Relaxed structures from a DFT study of NF3 adsorbed on bare Ti(0001)

They can include metastable forms and reference structures, such as a clean host or a free molecule. Learned potentials proposed many of the starting structures, and made any amorphous part.

A slab (F3NTi64, net moment 0.6 μB), relaxed in r2SCAN+rVV10 with the first 32 atoms held:
68
Lattice="11.7103 0 0 -5.8552 10.1414 0 0 0 24" pbc="T T F"
Ti 0 1.69 5
Ti 2.928 1.69 5
Ti 5.855 1.69 5
Ti 8.783 1.69 5
Ti -1.464 4.226 5
Ti 1.464 4.226 5
Ti 4.391 4.226 5
Ti 7.319 4.226 5
Ti -2.928 6.761 5
Ti 0 6.761 5
Ti 2.928 6.761 5
Ti 5.855 6.761 5
Ti -4.391 9.296 5
Ti -1.464 9.296 5
Ti 1.464 9.296 5
Ti 4.391 9.296 5
Ti 1.464 0.845 7.313
Ti 4.391 0.845 7.313
Ti 7.319 0.845 7.313
Ti 10.246 0.845 7.313
Ti 0 3.381 7.313
Ti 2.928 3.381 7.313
Ti 5.855 3.381 7.313
Ti 8.783 3.381 7.313
Ti -1.464 5.916 7.313
Ti 1.464 5.916 7.313
Ti 4.391 5.916 7.313
Ti 7.319 5.916 7.313
Ti -2.928 8.451 7.313
Ti 0 8.451 7.313
Ti 2.928 8.451 7.313
Ti 5.855 8.451 7.313
Ti 0.049 1.667 9.787
Ti 2.887 1.66 9.787
Ti 5.851 1.705 9.767
Ti 8.788 1.703 9.764
Ti -1.471 4.21 9.767
Ti 4.406 4.211 9.765
Ti 7.319 4.225 9.784
Ti 1.466 4.253 9.755
Ti -2.939 6.753 9.765
Ti 0.005 6.76 9.776
Ti 2.923 6.762 9.776
Ti 5.877 6.76 9.767
Ti -4.394 9.347 9.787
Ti -1.435 9.283 9.755
Ti 1.468 9.292 9.776
Ti 4.371 9.275 9.755
Ti 4.386 0.843 11.944
Ti 10.251 0.843 11.935
Ti 0.004 3.378 11.944
Ti 2.923 3.375 11.937
Ti -2.929 8.457 11.935
Ti 5.856 8.457 11.946
Ti 7.317 0.848 11.959
Ti 5.856 3.381 11.986
Ti 8.782 3.381 11.984
Ti -1.466 5.913 11.959
Ti 1.465 5.918 11.984
Ti 4.394 5.917 11.956
Ti 7.319 5.915 11.986
Ti 0.002 8.45 11.982
Ti 2.925 8.45 11.983
Ti 1.463 0.846 12.125
N 1.463 0.845 14.554
F 2.651 0.488 15.177
F 1.179 2.051 15.178
F -5.294 10.136 15.178

A slab (F3NTi64, net moment 0.6 μB), relaxed in r2SCAN+rVV10 with the first 32 atoms held:
68
Lattice="11.7103 0 0 -5.8552 10.1414 0 0 0 24" pbc="T T F"
Ti 0 1.69 5
Ti 2.928 1.69 5
Ti 5.855 1.69 5
Ti 8.783 1.69 5
Ti -1.464 4.226 5
Ti 1.464 4.226 5
Ti 4.391 4.226 5
Ti 7.319 4.226 5
Ti -2.928 6.761 5
Ti 0 6.761 5
Ti 2.928 6.761 5
Ti 5.855 6.761 5
Ti -4.391 9.296 5
Ti -1.464 9.296 5
Ti 1.464 9.296 5
Ti 4.391 9.296 5
Ti 1.464 0.845 7.313
Ti 4.391 0.845 7.313
Ti 7.319 0.845 7.313
Ti 10.246 0.845 7.313
Ti 0 3.381 7.313
Ti 2.928 3.381 7.313
Ti 5.855 3.381 7.313
Ti 8.783 3.381 7.313
Ti -1.464 5.916 7.313
Ti 1.464 5.916 7.313
Ti 4.391 5.916 7.313
Ti 7.319 5.916 7.313
Ti -2.928 8.451 7.313
Ti 0 8.451 7.313
Ti 2.928 8.451 7.313
Ti 5.855 8.451 7.313
Ti 0.047 1.664 9.787
Ti 2.885 1.663 9.787
Ti 5.854 1.705 9.766
Ti 8.79 1.704 9.766
Ti -1.471 4.213 9.766
Ti 4.405 4.21 9.766
Ti 7.32 4.226 9.785
Ti 1.469 4.253 9.756
Ti -2.94 6.755 9.767
Ti 0.005 6.76 9.777
Ti 2.924 6.763 9.776
Ti 5.876 6.759 9.767
Ti -4.39 9.348 9.787
Ti -1.436 9.281 9.755
Ti 1.468 9.293 9.776
Ti 4.37 9.278 9.756
Ti 4.386 0.844 11.94
Ti 10.251 0.844 11.939
Ti 0.004 3.378 11.94
Ti 2.924 3.376 11.942
Ti -2.929 8.457 11.94
Ti 5.857 8.458 11.943
Ti 7.319 0.849 11.959
Ti 5.856 3.382 11.987
Ti 8.782 3.382 11.985
Ti -1.466 5.915 11.96
Ti 1.464 5.918 11.984
Ti 4.393 5.916 11.956
Ti 7.319 5.916 11.987
Ti 0.002 8.45 11.982
Ti 2.926 8.45 11.983
Ti 1.463 0.848 12.126
N 1.464 0.841 14.553
F 0.406 0.195 15.177
F 2.551 0.247 15.176
F 1.434 2.08 15.179

A slab (F3NTi64, net moment 13.8 μB), relaxed in rev-vdW-DF2 with the first 32 atoms held:
68
Lattice="11.6682 0 0 -5.8341 10.1049 0 0 0 23.9136" pbc="T T F"
Ti 0 1.684 4.982
Ti 2.917 1.684 4.982
Ti 5.834 1.684 4.982
Ti 8.751 1.684 4.982
Ti -1.459 4.211 4.982
Ti 1.459 4.211 4.982
Ti 4.375 4.211 4.982
Ti 7.293 4.211 4.982
Ti -2.917 6.737 4.982
Ti 0 6.737 4.982
Ti 2.917 6.737 4.982
Ti 5.834 6.737 4.982
Ti -4.375 9.262 4.982
Ti -1.459 9.262 4.982
Ti 1.459 9.262 4.982
Ti 4.375 9.262 4.982
Ti 1.459 0.842 7.287
Ti 4.375 0.842 7.287
Ti 7.293 0.842 7.287
Ti 10.209 0.842 7.287
Ti 0 3.369 7.287
Ti 2.918 3.369 7.287
Ti 5.834 3.369 7.287
Ti 8.751 3.369 7.287
Ti -1.459 5.895 7.287
Ti 1.459 5.895 7.287
Ti 4.375 5.895 7.287
Ti 7.293 5.895 7.287
Ti -2.917 8.421 7.287
Ti 0 8.421 7.287
Ti 2.918 8.421 7.287
Ti 5.834 8.421 7.287
Ti -1.421 9.241 9.65
Ti 0.051 1.655 9.682
Ti 2.847 1.655 9.687
Ti 5.812 1.715 9.681
Ti 8.755 1.716 9.685
Ti -1.483 4.191 9.686
Ti 4.381 4.187 9.683
Ti 7.279 4.218 9.686
Ti 1.45 4.27 9.651
Ti -2.954 6.74 9.681
Ti -0.003 6.746 9.685
Ti 2.897 6.748 9.685
Ti 5.857 6.744 9.683
Ti 4.32 9.24 9.651
Ti -4.386 9.338 9.688
Ti 1.449 9.26 9.685
Ti 4.337 0.819 11.797
Ti 7.293 0.844 11.819
Ti 10.258 0.82 11.797
Ti 0.044 3.337 11.798
Ti 2.877 3.342 11.802
Ti -1.46 5.893 11.819
Ti 4.38 5.892 11.811
Ti -2.916 8.466 11.797
Ti 5.836 8.469 11.803
Ti 5.85 3.371 11.866
Ti 8.738 3.376 11.866
Ti 1.46 5.896 11.858
Ti 7.298 5.88 11.866
Ti 0.006 8.418 11.859
Ti 2.916 8.419 11.858
Ti 1.462 0.84 12.153
N 1.474 0.833 14.403
F 0.383 1.471 15.068
F 2.578 1.458 15.061
F -4.365 9.669 15.061

A slab (F3NTi64, net moment 3.7 μB), relaxed in vdW-DF2 with the first 32 atoms held:
68
Lattice="11.8977 0 0 -5.9488 10.3037 0 0 0 24.384" pbc="T T F"
Ti 0 1.717 5.08
Ti 2.975 1.717 5.08
Ti 5.949 1.717 5.08
Ti 8.924 1.717 5.08
Ti -1.487 4.294 5.08
Ti 1.487 4.294 5.08
Ti 4.461 4.294 5.08
Ti 7.436 4.294 5.08
Ti -2.975 6.869 5.08
Ti 0 6.869 5.08
Ti 2.975 6.869 5.08
Ti 5.949 6.869 5.08
Ti -4.461 9.445 5.08
Ti -1.487 9.445 5.08
Ti 1.487 9.445 5.08
Ti 4.461 9.445 5.08
Ti 1.487 0.859 7.43
Ti 4.461 0.859 7.43
Ti 7.436 0.859 7.43
Ti 10.41 0.859 7.43
Ti 0 3.435 7.43
Ti 2.975 3.435 7.43
Ti 5.949 3.435 7.43
Ti 8.924 3.435 7.43
Ti -1.487 6.011 7.43
Ti 1.487 6.011 7.43
Ti 4.461 6.011 7.43
Ti 7.436 6.011 7.43
Ti -2.975 8.586 7.43
Ti 0 8.586 7.43
Ti 2.975 8.586 7.43
Ti 5.949 8.586 7.43
Ti -0.03 1.734 9.819
Ti 8.926 1.729 9.844
Ti -1.496 4.286 9.841
Ti 1.467 4.327 9.845
Ti 4.49 4.251 9.845
Ti 7.419 4.305 9.815
Ti 0.015 6.857 9.843
Ti 2.937 6.888 9.831
Ti 5.998 6.866 9.845
Ti 1.503 9.441 9.842
Ti 4.424 9.446 9.844
Ti 5.923 1.733 9.872
Ti -3.003 6.887 9.872
Ti -1.494 9.448 9.882
Ti 2.963 1.695 9.961
Ti -4.448 9.467 9.961
Ti 7.429 0.822 12.03
Ti 8.877 3.461 12.03
Ti -1.46 6.036 12.027
Ti 4.437 6.023 11.957
Ti 0.032 8.567 12.042
Ti 6.003 3.445 12.107
Ti 2.988 3.517 12.07
Ti 1.513 6.027 12.105
Ti 7.451 5.959 12.108
Ti 5.883 8.533 12.071
Ti 2.969 8.554 12.099
Ti 4.546 0.813 12.163
Ti 10.299 0.761 12.156
Ti 0.023 3.58 12.155
Ti -2.893 8.537 12.165
Ti 1.508 0.848 12.282
N -0.078 1.763 12.807
F 4.436 2.622 13.335
F 7.383 7.727 13.337
F 2.965 0.006 13.44

A slab (F3NTi64, net moment 10.6 μB), relaxed in rev-vdW-DF2 with the first 32 atoms held:
68
Lattice="11.6682 0 0 -5.8341 10.1049 0 0 0 23.9136" pbc="T T F"
Ti 0 1.684 4.982
Ti 2.917 1.684 4.982
Ti 5.834 1.684 4.982
Ti 8.751 1.684 4.982
Ti -1.459 4.211 4.982
Ti 1.459 4.211 4.982
Ti 4.375 4.211 4.982
Ti 7.293 4.211 4.982
Ti -2.917 6.737 4.982
Ti 0 6.737 4.982
Ti 2.917 6.737 4.982
Ti 5.834 6.737 4.982
Ti -4.375 9.262 4.982
Ti -1.459 9.262 4.982
Ti 1.459 9.262 4.982
Ti 4.375 9.262 4.982
Ti 1.459 0.842 7.287
Ti 4.375 0.842 7.287
Ti 7.293 0.842 7.287
Ti 10.209 0.842 7.287
Ti 0 3.369 7.287
Ti 2.918 3.369 7.287
Ti 5.834 3.369 7.287
Ti 8.751 3.369 7.287
Ti -1.459 5.895 7.287
Ti 1.459 5.895 7.287
Ti 4.375 5.895 7.287
Ti 7.293 5.895 7.287
Ti -2.917 8.421 7.287
Ti 0 8.421 7.287
Ti 2.918 8.421 7.287
Ti 5.834 8.421 7.287
Ti -0.084 1.678 9.635
Ti 4.305 4.219 9.64
Ti -0.009 6.751 9.649
Ti 2.941 6.766 9.629
Ti 4.384 9.293 9.648
Ti 5.87 1.62 9.701
Ti 2.97 1.745 9.667
Ti 8.725 1.666 9.666
Ti 1.507 4.139 9.66
Ti -1.444 4.219 9.722
Ti 7.321 4.244 9.69
Ti -2.921 6.746 9.68
Ti 5.829 6.72 9.723
Ti -4.397 9.238 9.708
Ti -1.498 9.268 9.653
Ti 1.45 9.29 9.712
N -1.441 7.591 10.81
Ti 5.789 3.398 11.733
Ti 10.2 0.835 11.829
Ti 1.478 0.933 11.755
Ti 0.083 3.341 11.806
Ti 1.476 5.864 11.783
Ti 4.315 5.85 11.828
Ti 2.95 8.389 11.788
Ti 4.349 0.872 11.915
Ti 7.339 0.869 11.934
Ti 8.74 3.331 11.879
Ti 7.249 5.862 11.945
Ti 5.769 8.409 11.89
Ti 2.937 3.358 11.955
Ti -1.463 5.945 11.984
Ti -2.916 8.397 11.956
Ti -0.084 8.448 12.019
F -2.877 5.018 13.143
F -4.401 7.634 13.143
F 5.891 0.05 13.162

A slab (F3NTi64, net moment 3.5 μB), relaxed in vdW-DF2 with the first 32 atoms held:
68
Lattice="11.8977 0 0 -5.9488 10.3037 0 0 0 24.384" pbc="T T F"
Ti 0 1.717 5.08
Ti 2.975 1.717 5.08
Ti 5.949 1.717 5.08
Ti 8.924 1.717 5.08
Ti -1.487 4.294 5.08
Ti 1.487 4.294 5.08
Ti 4.461 4.294 5.08
Ti 7.436 4.294 5.08
Ti -2.975 6.869 5.08
Ti 0 6.869 5.08
Ti 2.975 6.869 5.08
Ti 5.949 6.869 5.08
Ti -4.461 9.445 5.08
Ti -1.487 9.445 5.08
Ti 1.487 9.445 5.08
Ti 4.461 9.445 5.08
Ti 1.487 0.859 7.43
Ti 4.461 0.859 7.43
Ti 7.436 0.859 7.43
Ti 10.41 0.859 7.43
Ti 0 3.435 7.43
Ti 2.975 3.435 7.43
Ti 5.949 3.435 7.43
Ti 8.924 3.435 7.43
Ti -1.487 6.011 7.43
Ti 1.487 6.011 7.43
Ti 4.461 6.011 7.43
Ti 7.436 6.011 7.43
Ti -2.975 8.586 7.43
Ti 0 8.586 7.43
Ti 2.975 8.586 7.43
Ti 5.949 8.586 7.43
Ti -0.051 1.721 9.83
Ti 1.517 4.26 9.847
Ti 4.419 4.304 9.826
Ti 0 6.876 9.831
Ti 2.969 6.872 9.827
Ti -1.513 9.454 9.833
Ti 4.479 9.467 9.837
Ti 5.96 1.659 9.899
Ti 8.901 1.714 9.853
Ti 3.02 1.752 9.854
Ti -1.501 4.285 9.909
Ti 7.461 4.307 9.878
Ti -2.984 6.875 9.87
Ti 5.926 6.877 9.911
Ti -4.499 9.42 9.9
Ti 1.488 9.482 9.898
N -1.465 7.736 11.019
Ti 1.506 0.939 12.007
Ti 10.398 0.858 12.048
Ti 0.068 3.419 12.037
Ti 5.908 3.467 11.984
Ti 3.022 8.553 12.014
Ti 2.989 3.425 12.12
Ti 8.903 3.392 12.13
Ti 1.493 5.986 12.06
Ti 4.405 5.974 12.062
Ti 5.88 8.583 12.142
Ti 4.418 0.879 12.163
Ti 7.489 0.895 12.157
Ti 7.376 5.971 12.159
Ti -1.468 6.054 12.221
Ti -2.969 8.581 12.181
Ti -0.08 8.603 12.252
F 6.024 0.04 13.413
F -2.926 5.131 13.396
F -4.471 7.785 13.391
